Relaxed surfaces of TaSe4 (P4/mcc)

Miller indices refer to the conventional cell with roughly a = 6.0 Å, c = 6.3 Å. A slab's termination, or an adsorbate's site, needn't be the most stable one. Unless it was free, the lattice is the bulk crystal's, which may come from another functional.

A (100) slab (16 Se and 4 Ta atoms), relaxed in RPBE:
20
Lattice="6.0814 0 0 0 6.5564 0 0 0 24.9805" pbc="T T F"
Se 0.42 0 7.519
Se 5.662 3.278 7.519
Se 4.157 0 8.585
Se 1.924 3.278 8.585
Ta 0 1.639 9.57
Ta 0 4.917 9.57
Se 2.006 0 10.33
Se 4.075 3.278 10.33
Se 5.202 0 11.579
Se 0.88 3.278 11.579
Se 0.88 0 13.402
Se 5.202 3.278 13.402
Se 4.075 0 14.651
Se 2.006 3.278 14.651
Ta 0 1.639 15.41
Ta 0 4.917 15.41
Se 1.924 0 16.396
Se 4.157 3.278 16.396
Se 5.662 0 17.461
Se 0.42 3.278 17.461

A (100) slab with N added as an adsorbate (1 N, 16 Se and 4 Ta atoms), relaxed in RPBE with the first 12 atoms held:
21
Lattice="6.0814 0 0 0 6.5564 0 0 0 24.9805" pbc="T T F"
Se 0.42 0 6.269
Se 5.662 3.278 6.269
Se 4.157 0 7.335
Se 1.924 3.278 7.335
Ta 0 1.639 8.32
Ta 0 4.917 8.32
Se 2.006 0 9.08
Se 4.075 3.278 9.08
Se 5.202 0 10.329
Se 0.88 3.278 10.329
Se 0.88 0 12.152
Se 5.202 3.278 12.152
Se 4.126 0.074 13.318
Se 1.957 3.283 13.512
Ta 0.068 1.627 14.216
Ta 0.03 4.94 14.168
Se 2.152 0.09 14.903
Se 4.183 3.138 15.191
N 0.757 4.714 16.175
Se 5.515 6.167 16.415
Se 0.211 2.962 16.699

A (100) slab with O added as an adsorbate (1 O, 16 Se and 4 Ta atoms), relaxed in RPBE with the first 12 atoms held:
21
Lattice="6.0814 0 0 0 6.5564 0 0 0 24.9805" pbc="T T F"
Se 0.42 0 6.269
Se 5.662 3.278 6.269
Se 4.157 0 7.335
Se 1.924 3.278 7.335
Ta 0 1.639 8.32
Ta 0 4.917 8.32
Se 2.006 0 9.08
Se 4.075 3.278 9.08
Se 5.202 0 10.329
Se 0.88 3.278 10.329
Se 0.88 0 12.152
Se 5.202 3.278 12.152
Se 4.015 6.48 13.274
Se 1.955 3.256 13.467
Ta 5.951 1.519 14.127
Ta 0.122 4.854 14.396
Se 2.114 0.079 14.896
Se 4.055 3.203 15.075
O 0.666 4.397 16.074
Se 5.179 0.195 16.283
Se 0.209 2.286 16.622

A (100) slab with O added as an adsorbate (1 O, 16 Se and 4 Ta atoms), relaxed in RPBE with the first 12 atoms held:
21
Lattice="6.0814 0 0 0 6.5564 0 0 0 24.9805" pbc="T T F"
Se 0.42 0 6.269
Se 5.662 3.278 6.269
Se 4.157 0 7.335
Se 1.924 3.278 7.335
Ta 0 1.639 8.32
Ta 0 4.917 8.32
Se 2.006 0 9.08
Se 4.075 3.278 9.08
Se 5.202 0 10.329
Se 0.88 3.278 10.329
Se 0.88 0 12.152
Se 5.202 3.278 12.152
Se 4.095 0.121 13.273
Se 1.974 3.194 13.496
Ta 6.053 1.613 14.173
Ta 6 4.947 14.166
O 4.159 4.441 14.803
Se 1.917 0.007 15.114
Se 3.954 2.747 15.431
Se 0.332 3.254 16.201
Se 5.767 0.034 16.304

A (100) slab with CO added as an adsorbate (1 C, 1 O, 16 Se and 4 Ta atoms), relaxed in RPBE with the first 12 atoms held:
22
Lattice="6.0814 0 0 0 6.5564 0 0 0 24.9805" pbc="T T F"
Se 0.42 0 6.269
Se 5.662 3.278 6.269
Se 4.157 0 7.335
Se 1.924 3.278 7.335
Ta 0 1.639 8.32
Ta 0 4.917 8.32
Se 2.006 0 9.08
Se 4.075 3.278 9.08
Se 5.202 0 10.329
Se 0.88 3.278 10.329
Se 0.88 0 12.152
Se 5.202 3.278 12.152
Se 4.074 0 13.399
Se 2.008 3.279 13.401
Ta 0.002 1.64 14.159
Ta 0.002 4.918 14.16
Se 1.927 0.002 15.144
Se 4.166 3.279 15.151
Se 5.661 0.001 16.207
Se 0.424 3.279 16.209
C 2.771 5.698 19.7
O 2.427 0.04 20.312
